Relaxed structures from a DFT study of an O vacancy near the interface of amorphous HfO2 on amorphous InGaZnO4

They can include metastable forms and reference structures, such as a clean host or a free molecule. Learned potentials proposed many of the starting structures, and made any amorphous part.

A periodic cell (Ga20Hf40In20O159Zn20, charge +2), relaxed in r2SCAN:
259
Lattice="11 0 0 0 11 0 0 0 26.3517" pbc="T T T"
O 7.894 1.033 0.08
O 6.074 8.377 0.102
In 1.752 9.293 0.233
O 4.393 5.688 0.442
O 5.217 0.056 0.459
Ga 0.881 4.329 0.707
O 3.465 8.252 0.677
O 10.368 5.56 0.833
In 9.563 2.131 0.909
Zn 5.276 1.99 1
O 0.242 7.922 1.118
O 7.647 9.748 1.537
Zn 7.016 7.498 1.587
O 7.205 5.415 1.687
In 4.879 9.547 1.83
O 0.773 10.262 1.846
In 1.91 1.027 1.888
In 9.718 9.522 1.868
O 0.777 2.829 1.968
O 1.857 5.357 1.977
Zn 7.309 0.565 2.103
O 3.682 2.149 2.17
Ga 9.026 5.49 2.209
In 3.671 6.583 2.21
O 8.809 7.426 2.322
O 6.624 2.372 2.421
Ga 0.694 6.768 2.495
O 9.298 0.807 2.63
O 9.237 3.637 2.625
O 5.4 7.719 2.776
O 3.239 10.458 2.802
Zn 2.959 3.762 2.864
Zn 6.221 4.182 2.857
O 2.037 7.804 3.155
O 4.548 4.841 3.449
O 5.873 10.815 3.413
Ga 1.67 9.612 3.542
O 10.488 5.909 3.627
Zn 4.296 0.957 3.681
In 0.127 3.826 3.762
Zn 8.177 2.458 3.884
O 10.362 9.245 3.929
O 1.237 0.635 4.05
In 10.213 0.344 4.557
O 2.013 4.004 4.567
O 7.715 5.939 4.607
In 9.168 7.562 4.554
In 5.875 7.111 4.719
O 3.782 6.785 4.937
Ga 6.851 10.339 4.867
O 7.325 8.614 5.013
O 6.844 3.231 5.123
O 8.186 0.654 5.202
O 10.189 2.65 5.167
O 3.792 1.77 5.361
O 2.18 9.473 5.372
In 3.707 4.752 5.498
In 2.074 0.627 6.005
Ga 7.324 4.769 5.987
Ga 3.07 8.025 6.037
Zn 5.469 2.155 6.091
O 5.979 0.091 6.343
O 5.672 5.527 6.396
O 0.027 10.667 6.418
O 9.934 7.475 6.537
O 4.78 8.494 6.731
Zn 0.43 8.735 6.757
Ga 10.675 3.091 6.894
Ga 7.74 1.002 7.04
O 1.885 7.42 7.282
O 1.052 1.938 7.458
O 3.324 4.389 7.535
O 0.095 4.772 7.521
O 8.38 4.871 7.507
Ga 4.845 10.17 7.475
O 9.23 2.16 7.686
Ga 9.77 6.107 7.715
Zn 5.635 7.019 7.665
O 3.114 10.745 7.694
O 6.49 2.243 7.777
Zn 1.816 5.622 7.982
O 8.436 10.57 7.961
In 10.413 0.339 8.271
O 7.232 7.313 8.678
O 0.545 9.447 8.806
Zn 2.191 2.316 8.916
Ga 4.583 4.423 8.938
In 8.014 3.348 9.023
O 5.685 10.404 9.091
O 4.581 6.319 9.177
In 7.524 9.257 9.226
Ga 2.29 10.007 9.223
Zn 5.605 1.385 9.491
O 4.037 2.737 9.548
O 10.154 6.707 9.507
O 6.276 4.439 9.883
O 3.576 8.894 9.931
O 2.095 5.806 9.99
O 2.154 0.55 10.159
O 10.144 0.917 10.162
Ga 10.736 8.433 10.152
O 7.298 1.853 10.359
Ga 3.301 7.134 10.367
In 6.394 6.542 10.494
O 1.343 2.893 10.654
O 9.138 9.254 10.672
O 9.106 3.886 10.813
Ga 9.648 5.623 10.965
Ga 4.893 9.882 11.034
O 6.42 8.723 11.057
O 4.969 0.72 11.317
Zn 0.664 1.025 11.341
Ga 1.609 4.574 11.26
O 1.155 8.351 11.303
In 8.575 0.586 11.446
In 3.324 1.942 11.487
Zn 6.749 3.191 11.719
O 8.176 6.458 11.692
O 4.517 6.713 11.784
O 0.105 5.292 12.089
O 3.128 4.015 12.232
In 8.203 8.535 12.532
O 4.138 9.372 12.662
O 10.328 1.012 12.78
In 9.778 3.053 12.812
Ga 4.356 5.208 12.796
O 2.299 0.949 13.02
O 7.851 2.172 13.001
O 5.995 4.408 13.013
Ga 0.918 8.269 13.102
O 7.729 10.551 13.059
O 10.162 8.678 13.419
Zn 5.308 8.171 13.47
Zn 7.514 5.708 13.626
O 1.722 6.645 13.617
O 9.285 4.737 13.935
O 6.992 7.55 13.868
O 0.711 3.332 13.954
Zn 3.213 10.299 13.971
Zn 10.114 10.487 14.052
Hf 0.361 5.269 14.272
Hf 7.399 0.95 14.627
O 4.177 5.666 14.596
O 1.819 8.904 14.675
Hf 1.877 1.762 14.822
O 5.843 2.277 15.224
O 0.489 0.115 15.336
Hf 2.882 7.15 15.314
O 4.512 8.345 15.329
Hf 5.283 4.192 15.488
O 7.05 5.119 15.543
O 8.839 10.927 15.525
O 8.75 2.503 15.604
O 3.138 0.26 15.651
O 3.343 2.925 15.739
O 5.986 10.801 15.723
O 10.219 6.031 15.801
O 1.714 5.451 15.925
Hf 8.883 4.468 16.135
O 0.771 2.258 16.424
Hf 4.69 1.238 16.59
Hf 10.026 1.213 16.593
Hf 5.786 9 16.765
Hf 1.08 9.681 16.757
O 7.435 7.958 16.99
O 2.211 7.84 17.11
O 10.653 8.214 17.177
O 5.243 4.365 17.425
Hf 0.489 6.346 17.444
O 10.777 4.269 17.466
Hf 1.901 3.438 17.606
O 10.478 10.632 17.814
O 8.137 4.737 17.918
O 4.956 7.447 17.895
O 5.964 1.549 18.096
O 3.473 2.184 18.21
Hf 6.643 6.156 18.232
Hf 8.933 8.732 18.222
O 2.224 10.361 18.196
O 9.357 1.956 18.337
O 4.994 10.039 18.353
O 2.017 5.245 18.6
O 7.887 10.397 18.59
Hf 3.46 8.56 19.025
O 1.089 2.38 19.07
Hf 5.23 3.231 19.234
Hf 9.965 3.739 19.299
O 10.531 6.092 19.276
O 8.046 7.202 19.302
Hf 9.653 0.399 19.695
Hf 2.551 0.888 19.714
O 1.589 7.861 19.701
Hf 6.33 0.295 19.801
O 5.767 5.327 19.77
O 9.929 9.076 19.972
O 6.826 2.522 20.255
O 4.555 1.302 20.366
O 8.617 4.691 20.43
Hf 1.35 5.864 20.435
O 0.536 0.188 20.574
O 4.208 7.626 20.632
O 3.016 9.978 20.558
O 9.724 2.201 20.781
O 4.1 3.826 20.799
O 0.351 4.173 20.863
Hf 9.222 6.558 20.944
O 8.093 0.205 20.971
Hf 0.717 9.17 21.095
O 5.995 9.888 21.399
O 2.309 1.951 21.479
Hf 4.65 5.728 21.618
O 0.106 7.052 21.746
Hf 7.613 3.558 21.805
Hf 0.418 2.284 21.885
O 7.979 7.787 21.91
O 2.537 5.97 22.014
Hf 4.176 9.22 22.244
O 6.504 5.198 22.275
Hf 4.154 2.339 22.358
Hf 7.907 9.749 22.41
O 2.077 8.712 22.577
O 10.09 9.569 22.562
O 4.073 0.209 22.836
O 8.912 5.479 22.808
O 6.195 2.445 22.915
O 5.087 7.372 23.065
O 4.148 4.295 23.221
O 8.77 2.828 23.309
O 0.594 0.819 23.445
Hf 1.534 6.995 23.494
O 0.454 3.4 23.55
Hf 7.237 6.694 23.567
O 8.519 0.071 24.032
O 7.225 8.748 24.106
O 3.3 2.103 24.317
Hf 9.711 4.384 24.384
Hf 10.406 10.419 24.396
O 3.96 9.241 24.496
O 6.137 0.296 24.566
Hf 7.33 1.976 24.603
O 0.082 6.019 24.562
O 2.943 6.35 24.723
Hf 4.144 0.215 24.871
O 5.886 5.824 24.885
O 0.626 8.612 24.881
Hf 1.224 2.038 25.003
Hf 4.012 4.33 25.196
O 8.506 6.333 25.207
Hf 4.589 7.411 25.328
O 8.242 3.6 25.634
O 5.585 3.061 25.754
Hf 7.276 10.008 25.795
O 10.819 0.77 25.931
O 10.755 3.295 25.926
Hf 10.161 7.256 25.864
O 9.309 9.219 25.907
O 2.266 3.679 26.005
O 2.398 0.357 26.103
Zn 6.838 4.805 26.249

A periodic cell (Ga20Hf40In20O159Zn20), relaxed in r2SCAN:
259
Lattice="11 0 0 0 11 0 0 0 26.3517" pbc="T T T"
O 7.891 1.042 0.057
O 6.059 8.39 0.11
In 1.729 9.306 0.234
O 4.384 5.7 0.44
O 5.188 0.085 0.471
Ga 0.879 4.33 0.713
O 3.441 8.257 0.672
In 9.555 2.146 0.89
O 10.388 5.593 0.886
Zn 5.235 2.024 0.998
O 0.207 7.957 1.125
O 7.634 9.775 1.534
Zn 6.971 7.483 1.6
O 7.182 5.414 1.69
In 4.849 9.559 1.819
O 0.745 10.289 1.849
In 1.888 1.038 1.897
In 9.697 9.544 1.86
O 0.746 2.832 1.977
O 1.843 5.352 1.999
Zn 7.269 0.598 2.058
O 3.657 2.156 2.2
Ga 9 5.508 2.221
In 3.643 6.591 2.206
O 8.777 7.446 2.317
O 6.616 2.42 2.366
Ga 0.653 6.764 2.477
O 9.226 3.662 2.636
O 9.255 0.864 2.651
O 5.357 7.742 2.799
O 3.206 10.445 2.825
Zn 2.959 3.772 2.918
Zn 6.189 4.212 2.916
O 1.989 7.819 3.135
O 5.848 10.858 3.395
O 4.506 4.883 3.487
O 10.456 5.928 3.645
Ga 1.623 9.615 3.567
Zn 4.235 0.938 3.709
Zn 8.143 2.455 3.841
In 0.102 3.843 3.78
O 10.319 9.289 3.928
O 1.223 0.627 4.085
In 9.11 7.599 4.527
In 10.19 0.381 4.583
O 1.987 3.991 4.602
O 7.634 5.997 4.563
In 5.775 7.184 4.78
Ga 6.831 10.381 4.844
O 6.777 3.28 5.032
O 3.667 6.811 4.973
O 7.281 8.654 5
O 8.165 0.681 5.227
O 10.197 2.655 5.2
O 3.743 1.737 5.392
O 2.078 9.449 5.423
In 3.624 4.804 5.585
Ga 7.249 4.814 5.92
Zn 5.442 2.161 6.05
In 2.021 0.622 6.076
Ga 2.981 8.017 6.127
O 5.957 0.091 6.326
O 5.611 5.578 6.377
O 9.906 7.52 6.485
O 10.961 10.74 6.48
O 4.737 8.47 6.728
Zn 0.373 8.802 6.781
Ga 10.649 3.091 6.938
Ga 7.733 0.977 7.078
O 8.352 4.899 7.399
O 1.798 7.447 7.392
O 0.08 4.788 7.501
Ga 4.847 10.151 7.471
O 1.01 1.938 7.578
O 3.245 4.481 7.627
Ga 9.762 6.12 7.622
O 9.21 2.172 7.749
O 6.477 2.26 7.695
O 3.111 10.729 7.724
Zn 5.505 6.976 7.768
O 8.445 10.594 8.065
Zn 1.745 5.667 8.197
In 10.393 0.399 8.405
O 7.161 7.288 8.693
O 0.555 9.547 8.84
In 7.854 3.452 8.92
Zn 2.125 2.367 9.046
O 5.725 10.409 9.039
Ga 4.367 4.508 9.17
O 4.46 6.399 9.309
In 7.532 9.206 9.277
Ga 2.331 10.014 9.285
Zn 5.546 1.379 9.433
O 10.178 6.742 9.38
O 3.998 2.697 9.528
O 6.161 4.492 9.948
O 3.599 8.905 10.011
Ga 10.821 8.398 10.119
O 2.161 5.64 10.188
O 2.158 0.516 10.284
O 7.206 1.955 10.275
O 10.07 0.917 10.37
In 6.289 6.619 10.569
O 8.955 3.999 10.654
Ga 3.07 7.211 10.659
O 9.218 9.141 10.688
O 1.365 2.856 10.813
Ga 9.561 5.736 10.83
O 6.423 8.758 11.076
Ga 4.893 9.862 11.111
O 1.284 8.184 11.218
O 5.053 0.687 11.28
In 8.323 0.625 11.38
Zn 0.668 1.001 11.414
In 3.429 1.896 11.551
Ga 1.647 4.484 11.614
Zn 6.848 3.368 11.681
O 8.117 6.488 11.657
O 10.922 5.227 11.946
O 4.502 6.782 11.926
O 3.46 3.983 12.057
In 9.838 3.257 12.531
In 8.488 8.511 12.643
O 4.19 9.45 12.779
O 7.984 2.171 12.879
Ga 4.465 5.221 12.875
O 7.711 10.508 12.964
O 10.841 1.518 13.112
O 6.185 4.521 13.115
Ga 0.827 8.537 13.095
O 2.663 1.064 13.297
O 10.266 7.465 13.386
O 1.896 6.789 13.48
Zn 5.449 8.257 13.478
O 1.148 3.919 13.552
Zn 7.734 5.819 13.748
Zn 10.584 10.6 13.82
O 7.136 7.627 13.898
O 9.341 4.621 14.027
Hf 0.2 5.752 14.137
Zn 3.287 10.359 14.167
Hf 1.471 2.151 14.478
Hf 7.421 0.919 14.577
O 4.237 5.51 14.696
O 1.864 8.909 14.799
O 5.647 2.25 15.034
O 9.07 10.91 15.177
Hf 2.956 7.138 15.252
O 4.675 8.223 15.327
Hf 5.65 4.224 15.391
O 0.727 0.348 15.498
O 8.415 2.341 15.703
O 7.315 5.199 15.708
O 2.896 2.656 15.84
O 1.645 5.639 15.83
O 6.133 10.822 15.752
O 0.059 2.802 15.873
O 10.192 6.004 15.939
O 3.384 10.771 16.062
Hf 9.186 4.238 16.199
Hf 9.998 1.136 16.484
Hf 4.566 1.276 16.525
Hf 1.305 9.74 16.728
Hf 5.842 9.018 16.763
O 7.518 8.018 16.92
O 2.396 7.836 17.143
O 10.812 8.246 17.131
O 5.353 4.224 17.318
Hf 0.606 6.4 17.449
Hf 1.789 3.353 17.496
O 10.902 4.31 17.651
O 10.49 10.597 17.758
O 5.095 7.379 17.901
O 5.882 1.451 18.047
O 8.31 4.584 17.969
Hf 6.759 6.085 18.118
Hf 9.045 8.72 18.13
O 9.357 1.959 18.253
O 3.49 2.258 18.259
O 2.275 10.247 18.351
O 5.121 9.892 18.523
O 7.977 10.38 18.527
O 2.13 5.128 18.564
O 1.052 1.976 18.669
Hf 3.555 8.475 19.004
Hf 5.234 3.195 19.156
O 8.124 7.155 19.191
Hf 9.835 3.744 19.29
O 10.596 6.112 19.315
Hf 9.688 0.402 19.595
Hf 6.326 0.225 19.737
Hf 2.578 0.826 19.677
O 5.851 5.262 19.674
O 1.675 7.753 19.693
O 9.995 8.934 19.951
O 6.86 2.485 20.171
O 4.576 1.254 20.373
Hf 1.387 5.747 20.378
O 8.654 4.75 20.542
O 0.527 0.149 20.59
O 3.01 9.905 20.614
O 9.708 2.168 20.733
O 0.43 4.013 20.723
O 4.278 7.574 20.652
O 4.171 3.811 20.787
O 8.13 0.135 20.891
Hf 9.264 6.661 20.907
Hf 0.802 9.109 21.033
O 2.281 1.973 21.384
O 5.997 9.906 21.445
Hf 4.681 5.702 21.576
Hf 7.538 3.53 21.735
O 0.164 7.003 21.75
Hf 0.386 2.212 21.857
O 7.919 7.81 21.853
O 2.558 5.915 21.986
Hf 4.191 9.209 22.25
Hf 4.133 2.315 22.318
O 6.518 5.197 22.273
Hf 7.913 9.762 22.379
O 2.087 8.67 22.601
O 10.086 9.534 22.563
O 4.04 0.207 22.84
O 6.167 2.407 22.881
O 8.957 5.624 22.863
O 5.094 7.372 23.091
O 8.728 2.87 23.241
O 4.159 4.271 23.208
O 0.618 0.793 23.444
Hf 1.538 6.946 23.447
O 0.412 3.375 23.51
Hf 7.252 6.713 23.56
O 8.522 0.105 24.001
O 7.264 8.751 24.11
O 3.266 2.104 24.295
Hf 9.699 4.4 24.332
Hf 10.405 10.401 24.364
O 3.966 9.251 24.512
O 6.127 0.291 24.571
Hf 7.326 1.972 24.568
O 0.1 6.003 24.596
O 2.957 6.322 24.703
Hf 4.129 0.225 24.869
O 5.896 5.822 24.885
O 0.617 8.613 24.883
Hf 1.205 2.051 24.991
Hf 4.007 4.334 25.173
O 8.488 6.348 25.264
Hf 4.584 7.402 25.315
O 8.238 3.595 25.591
O 5.572 3.056 25.733
Hf 7.277 10.006 25.786
O 10.8 0.795 25.912
O 10.747 3.334 25.918
Hf 10.159 7.258 25.86
O 9.306 9.241 25.904
O 2.264 3.675 26.008
O 2.384 0.37 26.112
Zn 6.85 4.805 26.242

A periodic cell (Ga20Hf40In20O159Zn20, charge +2), relaxed in r2SCAN:
259
Lattice="11 0 0 0 11 0 0 0 26.3517" pbc="T T T"
O 7.865 1.041 0.062
O 6.058 8.396 0.1
In 1.734 9.316 0.222
O 4.392 5.697 0.431
O 5.195 0.074 0.458
Ga 0.887 4.34 0.711
O 3.445 8.265 0.663
In 9.53 2.165 0.876
O 10.394 5.598 0.876
Zn 5.25 2.007 0.983
O 0.225 7.958 1.121
O 7.643 9.765 1.534
Zn 7.003 7.52 1.584
O 7.203 5.44 1.672
In 4.857 9.56 1.821
O 0.766 10.29 1.847
In 1.906 1.043 1.903
In 9.714 9.551 1.857
O 0.782 2.846 1.979
O 1.858 5.362 1.994
Zn 7.28 0.582 2.083
O 3.681 2.16 2.196
Ga 9.018 5.512 2.223
In 3.65 6.6 2.183
O 8.796 7.448 2.327
O 6.613 2.408 2.381
Ga 0.674 6.775 2.481
O 9.263 0.871 2.639
O 9.237 3.665 2.626
Zn 6.177 4.213 2.794
O 5.374 7.732 2.773
O 3.23 10.454 2.826
Zn 2.966 3.781 2.891
O 2.02 7.813 3.151
O 5.869 10.84 3.416
O 4.545 4.879 3.474
O 10.479 5.929 3.642
Ga 1.651 9.614 3.56
Zn 4.271 0.953 3.704
Zn 8.152 2.466 3.825
In 0.124 3.848 3.767
O 10.345 9.285 3.921
O 1.253 0.622 4.076
In 9.141 7.595 4.528
In 10.213 0.384 4.555
O 2.015 3.989 4.596
O 7.689 5.947 4.581
In 5.835 7.09 4.706
Ga 6.841 10.337 4.866
O 3.75 6.781 4.995
O 7.285 8.603 5.016
O 6.869 3.196 5.126
O 8.192 0.627 5.224
O 10.235 2.655 5.188
O 3.787 1.738 5.405
O 2.121 9.433 5.42
In 3.674 4.755 5.558
Ga 7.322 4.761 5.947
In 2.061 0.609 6.056
Zn 5.486 2.134 6.08
Ga 3.047 8.008 6.114
O 5.99 0.072 6.365
O 5.663 5.488 6.406
O -0.001 10.728 6.435
O 9.958 7.514 6.479
Zn 0.444 8.784 6.729
O 4.766 8.477 6.774
Ga 10.721 3.089 6.911
Ga 7.769 0.986 7.045
O 8.41 4.896 7.448
O 1.869 7.415 7.37
O 0.139 4.775 7.524
Ga 4.842 10.162 7.492
O 1.071 1.932 7.553
O 3.307 4.382 7.62
Ga 9.828 6.115 7.612
O 9.266 2.165 7.709
Zn 5.641 6.989 7.665
O 3.11 10.716 7.744
O 6.518 2.236 7.764
Zn 1.826 5.641 8.144
O 8.458 10.617 8.068
In 10.442 0.387 8.327
O 7.23 7.303 8.684
O 0.587 9.524 8.773
Zn 2.237 2.378 8.979
In 7.994 3.381 8.955
Ga 4.603 4.388 8.994
O 5.686 10.391 9.105
O 4.619 6.285 9.206
In 7.521 9.237 9.243
Ga 2.328 9.992 9.317
O 10.221 6.769 9.385
Zn 5.642 1.354 9.48
O 4.104 2.678 9.561
O 6.305 4.423 9.921
O 3.617 8.859 10.013
Ga 10.777 8.472 10.07
O 2.125 5.821 10.161
O 2.265 0.544 10.264
O 10.179 0.891 10.288
O 7.329 1.879 10.333
Ga 3.41 7.081 10.432
In 6.437 6.546 10.516
O 9.177 9.192 10.649
O 1.414 2.923 10.727
O 9.15 3.917 10.678
Ga 9.686 5.674 10.79
O 6.487 8.763 11.107
Ga 4.933 9.869 11.09
Zn 0.75 1.077 11.331
O 1.115 8.718 11.286
In 8.504 0.546 11.379
O 5.127 0.702 11.38
Ga 1.672 4.562 11.51
In 3.467 1.916 11.558
O 8.22 6.396 11.627
Zn 6.82 3.206 11.728
O 4.662 6.707 11.842
O 0.039 5.37 11.968
O 3.371 3.999 12.134
In 8.489 8.361 12.544
In 9.866 3.197 12.594
O 4.203 9.412 12.745
Ga 4.478 5.199 12.865
O 10.762 1.329 13.016
O 7.958 2.049 12.959
Ga 1.091 8.214 13.005
O 6.162 4.421 13.098
O 8.357 10.404 13.083
O 2.595 1.044 13.239
O 2.005 6.607 13.396
O 10.377 7.63 13.441
Zn 5.447 8.211 13.458
O 0.898 3.747 13.582
Zn 7.669 5.731 13.721
O 7.129 7.555 13.837
O 9.313 4.628 13.996
Hf 0.181 5.699 14.148
Zn 3.302 10.354 14.106
Zn 10.023 10.777 14.058
Hf 1.373 2.006 14.504
O 1.821 8.871 14.613
Hf 7.282 1.056 14.722
O 4.253 5.546 14.682
O 5.545 2.276 15.11
Hf 2.958 7.139 15.242
O 4.642 8.247 15.301
O 0.452 0.202 15.372
Hf 5.6 4.254 15.457
O 8.718 10.926 15.559
O 7.274 5.217 15.685
O 5.907 10.832 15.694
O 8.298 2.429 15.768
O 2.783 2.626 15.822
O 1.594 5.655 15.782
O 10.992 2.706 15.924
O 10.147 6.033 15.9
O 3.128 10.814 15.978
Hf 9.121 4.301 16.228
Hf 4.428 1.242 16.554
Hf 9.865 1.164 16.648
Hf 1.246 9.75 16.715
Hf 5.808 9.024 16.772
O 7.484 8.04 16.935
O 2.333 7.881 17.067
O 10.751 8.269 17.126
O 5.292 4.301 17.357
Hf 0.552 6.422 17.444
Hf 1.708 3.356 17.488
O 10.829 4.337 17.618
O 10.483 10.634 17.821
O 5.04 7.414 17.886
O 5.806 1.482 18.014
O 8.255 4.642 17.976
O 3.411 2.27 18.247
Hf 6.721 6.13 18.182
Hf 9 8.762 18.154
O 2.208 10.287 18.325
O 9.251 1.985 18.352
O 2.065 5.155 18.52
O 5.044 9.951 18.463
O 7.927 10.416 18.555
O 0.962 2.016 18.687
Hf 3.511 8.51 19.013
Hf 5.174 3.21 19.163
O 8.093 7.2 19.22
Hf 9.824 3.778 19.329
O 10.557 6.13 19.303
O 1.632 7.779 19.648
Hf 6.29 0.268 19.747
Hf 9.656 0.405 19.692
Hf 2.519 0.843 19.7
O 5.81 5.298 19.709
O 9.958 9.008 19.961
O 6.803 2.489 20.157
O 4.522 1.274 20.353
Hf 1.373 5.782 20.371
O 8.612 4.764 20.54
O 0.513 0.176 20.623
O 4.238 7.599 20.636
O 2.976 9.927 20.591
O 0.407 4.053 20.721
O 9.68 2.205 20.786
O 4.128 3.83 20.786
O 8.08 0.186 20.934
Hf 9.242 6.666 20.936
Hf 0.772 9.126 21.046
O 2.253 2.007 21.385
O 5.967 9.919 21.412
Hf 4.664 5.719 21.595
Hf 7.513 3.516 21.741
O 0.153 7.032 21.729
Hf 0.371 2.247 21.894
O 7.899 7.827 21.854
O 2.537 5.936 21.977
Hf 4.17 9.22 22.247
Hf 4.108 2.333 22.325
O 6.512 5.193 22.278
Hf 7.882 9.775 22.397
O 2.073 8.685 22.587
O 10.066 9.556 22.555
O 4.016 0.217 22.826
O 6.143 2.406 22.87
O 8.963 5.651 22.859
O 5.083 7.381 23.07
O 4.146 4.289 23.205
O 8.689 2.905 23.271
O 0.601 0.817 23.45
O 0.402 3.405 23.525
Hf 1.531 6.961 23.459
Hf 7.247 6.718 23.555
O 8.51 0.106 24.013
O 7.246 8.754 24.11
O 3.26 2.113 24.288
Hf 9.689 4.415 24.356
Hf 10.391 10.415 24.373
O 3.956 9.257 24.496
O 6.117 0.293 24.552
Hf 7.29 1.99 24.59
O 0.091 6.019 24.59
O 2.952 6.338 24.699
Hf 4.122 0.233 24.858
O 5.888 5.832 24.871
O 0.613 8.621 24.876
Hf 1.203 2.055 25.008
Hf 4.012 4.339 25.176
O 8.486 6.33 25.264
Hf 4.582 7.417 25.309
O 8.251 3.586 25.64
O 5.577 3.045 25.713
Hf 7.268 10.019 25.788
O 10.789 0.798 25.919
O 10.753 3.339 25.922
Hf 10.159 7.268 25.866
O 9.3 9.239 25.901
O 2.269 3.684 26.005
O 2.382 0.386 26.106
Zn 6.894 4.862 26.215
